Relaxed surfaces of BeTe (P63mc)

Miller indices refer to the conventional cell with roughly a = 4.0 Å, c = 13.1 Å. A slab's termination, or an adsorbate's site, needn't be the most stable one. Unless it was free, the lattice is the bulk crystal's, which may come from another functional.

A (11-20) slab (24 Be and 24 Te atoms), relaxed in r2SCAN+rVV10:
48
Lattice="6.8917 0 0 0 13.0637 0 0 0 24.2074" pbc="T T F"
Te 3.345 2.466 6.944
Te 3.547 8.997 6.944
Te 5.782 5.683 7.024
Te 1.11 12.215 7.024
Be 3.148 0.205 7.587
Be 5.372 3.441 7.637
Be 3.743 6.737 7.587
Be 1.52 9.973 7.637
Be 2.324 3.219 9.04
Be 4.567 9.75 9.04
Te 0.01 2.392 9.13
Te 2.275 5.675 9.122
Be 6.862 6.478 9.063
Te 6.882 8.924 9.13
Te 4.617 12.207 9.122
Be 0.03 13.01 9.063
Te 3.44 2.402 11.081
Be 5.745 3.217 11.136
Te 5.742 5.676 11.099
Be 3.439 6.495 11.124
Te 3.451 8.934 11.081
Be 1.146 9.748 11.136
Te 1.15 12.207 11.099
Be 3.453 13.027 11.124
Te 6.886 2.402 13.127
Be 2.299 3.217 13.071
Te 2.296 5.676 13.108
Be 6.885 6.495 13.083
Te 0.005 8.934 13.127
Be 4.592 9.748 13.071
Te 4.596 12.207 13.108
Be 0.007 13.027 13.083
Te 3.456 2.392 15.077
Te 5.72 5.675 15.085
Be 3.416 6.478 15.144
Te 3.436 8.924 15.077
Te 1.171 12.207 15.085
Be 3.476 13.01 15.144
Be 5.77 3.219 15.168
Be 1.122 9.75 15.168
Be 6.594 0.205 16.621
Be 1.926 3.441 16.57
Be 0.297 6.737 16.621
Be 4.966 9.973 16.57
Te 2.336 5.683 17.184
Te 4.555 12.215 17.184
Te 6.791 2.466 17.263
Te 0.101 8.997 17.263

A (21-30) slab (32 Be and 32 Te atoms), relaxed in r2SCAN+rVV10:
64
Lattice="10.5273 0 0 0 13.0637 0 0 0 24.2452" pbc="T T F"
Te 0.723 12.228 7.022
Te 2.945 2.458 7.372
Te 3.161 9.002 7.406
Be 1.069 10.022 7.69
Be 2.623 0.2 7.95
Te 5.319 5.673 7.902
Be 3.223 6.747 8.066
Te 7.476 12.255 8.284
Be 4.811 3.418 8.421
Te 9.715 2.445 8.696
Be 9.734 0.021 8.786
Te 9.768 8.94 8.807
Be 7.654 10.053 8.931
Be 1.435 3.105 9.21
Te 1.506 5.624 9.272
Be 9.937 6.661 9.361
Be 3.733 9.752 9.674
Te 3.783 12.204 9.739
Be 5.99 6.464 10.109
Be 6.069 12.998 10.107
Te 6.046 2.379 10.166
Te 5.994 8.918 10.175
Be 8.361 3.156 10.529
Te 8.244 5.636 10.609
Te 10.518 12.215 11.009
Be 0.012 9.775 11.1
Te 2.254 2.392 11.444
Be 2.257 6.482 11.5
Te 2.261 8.922 11.466
Be 2.249 13.019 11.465
Be 4.519 3.206 11.885
Te 4.522 5.669 11.91
Te 6.758 12.201 12.336
Be 6.76 9.738 12.36
Be 9.022 13.013 12.745
Te 9.018 2.39 12.78
Be 9.03 6.487 12.78
Te 9.025 8.924 12.801
Be 0.74 3.243 13.146
Te 0.761 5.684 13.236
Te 3.035 12.168 13.637
Be 2.918 9.688 13.716
Te 5.286 2.386 14.07
Be 5.21 6.466 14.138
Te 5.233 8.91 14.079
Be 5.289 12.996 14.136
Te 7.497 5.672 14.506
Be 7.546 3.221 14.572
Be 1.343 0.129 14.884
Be 9.844 9.637 15.035
Te 9.774 12.156 14.973
Be 3.625 3.522 15.314
Te 1.511 2.408 15.438
Be 1.545 6.552 15.459
Te 1.564 8.977 15.549
Be 6.469 9.95 15.824
Te 3.803 5.723 15.961
Be 8.056 0.215 16.179
Be 8.656 6.732 16.296
Te 5.961 12.205 16.343
Be 10.21 3.49 16.555
Te 8.119 2.47 16.839
Te 8.334 8.99 16.874
Te 0.028 5.696 17.224

A (10-10) slab (12 Be and 12 Te atoms), relaxed in r2SCAN+rVV10:
24
Lattice="3.979 0 0 0 13.0637 0 0 0 24.5976" pbc="T T F"
Te 0 2.7 6.882
Be 0 4.862 7.615
Be 1.989 3.269 8.187
Te 1.989 6.006 8.203
Te 0 12.39 9.299
Be 0 10.209 10.003
Be 1.989 0.065 10.495
Te 1.989 2.535 10.508
Be 1.989 6.611 10.587
Te 1.989 9.07 10.63
Be 0 3.374 11.615
Te 0 5.827 11.727
Te 1.989 12.359 12.871
Be 1.989 9.906 12.982
Be 0 0.079 14.01
Te 0 2.538 13.967
Be 0 6.597 14.103
Te 0 9.067 14.09
Be 1.989 3.678 14.595
Te 1.989 5.858 15.299
Be 0 9.801 16.411
Te 0 12.538 16.395
Be 1.989 11.394 16.983
Te 1.989 9.232 17.716

A (11-21) slab (24 Be and 24 Te atoms), relaxed in r2SCAN+rVV10 with the first 18 atoms held:
48
Lattice="6.8917 0 0 3.4459 13.2143 0 0 0 25.6941" pbc="T T F"
Be 6.892 5.865 10.697
Te 6.892 8.274 11.064
Be 4.594 9.084 11.187
Te 4.594 11.51 11.557
Be 6.892 12.323 11.68
Te 3.446 1.517 12.047
Be 5.743 2.327 12.17
Te 5.743 4.753 12.54
Be 3.446 5.566 12.664
Te 3.446 7.974 13.03
Be 8.04 8.785 13.154
Te 8.04 11.211 13.523
Be 3.446 12.023 13.647
Te 6.892 1.217 14.014
Be 2.297 2.028 14.137
Te 2.297 4.454 14.507
Be 6.892 5.266 14.63
Te 6.892 7.674 14.997
Te 7.029 8.88 6.974
Te 4.53 12.148 7.538
Be 5.109 9.844 7.728
Te 3.346 2.198 7.969
Be 6.58 13.068 8.236
Te 5.84 5.339 8.542
Be 5.366 3.055 8.803
Te 3.455 8.613 9.07
Be 7.954 9.351 9.059
Be 3.801 6.281 9.178
Te 8.047 11.796 9.614
Be 3.451 12.601 9.65
Te 6.908 1.793 10.107
Be 2.323 2.633 10.129
Te 2.298 5.052 10.579
Be 4.534 8.406 15.18
Te 4.617 10.891 15.505
Be 6.936 11.655 15.64
Te 3.481 0.859 15.961
Be 5.717 1.774 16.026
Te 5.637 4.18 16.441
Be 3.269 5.033 16.658
Be 8.405 8.468 16.659
Be 3.105 11.707 17.099
Te 3.528 7.384 17.167
Te 7.99 10.624 17.597
Be 2.138 1.631 17.703
Be 7.107 3.151 17.894
Te 6.865 0.705 18.155
Te 2.331 3.782 18.6
